Relaxed point defects in HfSc3N4 (Pm-3m)

Each is one defect in a periodic cell, named by the atoms that it adds and removes. Nearby atoms may have rearranged, and its site needn't be the most stable one. Unless it was free, the lattice is the bulk crystal's, which may come from another functional.

O in place of one N atom (Hf9N35OSc27), relaxed in r2SCAN:
72
Lattice="0 -4.4965 -8.9929 -8.9929 0 4.4965 -4.4965 8.9929 0" pbc="T T T"
Sc -4.49 -2.247 -6.748
N -2.236 -2.247 -6.743
N -4.495 0.001 -6.743
Sc -2.252 0.007 -6.746
N -6.745 2.248 -6.745
Sc -4.501 2.245 -6.746
Sc -6.747 4.491 -6.746
N -4.486 4.508 -6.744
N -8.982 -2.249 -4.486
Sc -6.743 -2.247 -4.545
N -4.506 -2.248 -4.486
Sc -2.248 -2.248 -4.496
Hf -8.994 0.002 -4.499
N -6.745 -0.011 -4.485
Hf -4.494 0.002 -4.497
N -2.248 0.001 -4.497
Sc -11.242 2.245 -4.503
N -8.993 2.249 -4.497
N -4.496 2.248 -4.496
Sc -2.25 2.246 -4.491
Sc -6.743 2.251 -4.502
N -11.241 4.507 -4.487
Hf -8.991 4.494 -4.499
N -6.745 4.495 -4.496
Hf -4.498 4.494 -4.495
N -6.757 6.743 -2.25
Sc -9.042 -2.247 -2.249
O -6.745 -2.248 -2.248
N -8.982 -0.01 -2.248
Sc -6.744 0.049 -2.247
N -4.507 -0.011 -2.249
Sc -2.246 0.005 -2.247
Sc -8.993 2.248 -2.248
N -6.746 2.236 -2.247
N -2.248 2.248 -2.248
N -11.239 2.26 -2.25
Sc -4.492 2.251 -2.247
Sc -11.242 4.448 -2.249
N -9.003 4.506 -2.248
Sc -6.741 4.49 -2.247
N -4.498 4.496 -2.25
Sc -8.944 6.743 -2.247
Sc -4.503 6.743 -2.245
N -8.983 -2.248 -0.011
Hf -8.995 0.002 0.002
N -6.745 -0.011 -0.01
Hf -4.494 0.001 0.002
N -2.248 0 0
Hf -0.002 -0.001 -0.002
N -8.992 2.248 0.001
N -4.496 2.247 0.002
Sc -2.251 2.249 -0.005
Sc -6.743 2.252 0.007
N -11.241 4.507 -0.011
Hf -8.992 4.494 0.002
N -6.746 4.495 0.001
Hf -4.496 4.496 0
Sc -11.242 6.744 0.049
N -9.004 6.745 -0.011
Sc -6.741 6.743 0.005
N -4.497 6.746 -0.002
N -8.994 -0.001 2.248
Sc -6.745 0 2.248
N -4.495 0.001 2.249
Sc -8.998 2.25 2.246
N -8.993 4.496 2.248
Sc -6.743 4.501 2.245
N -11.242 6.746 2.236
N -6.743 2.246 2.26
Sc -11.242 4.492 2.251
Sc -8.988 6.743 2.251
N -11.239 4.498 4.496
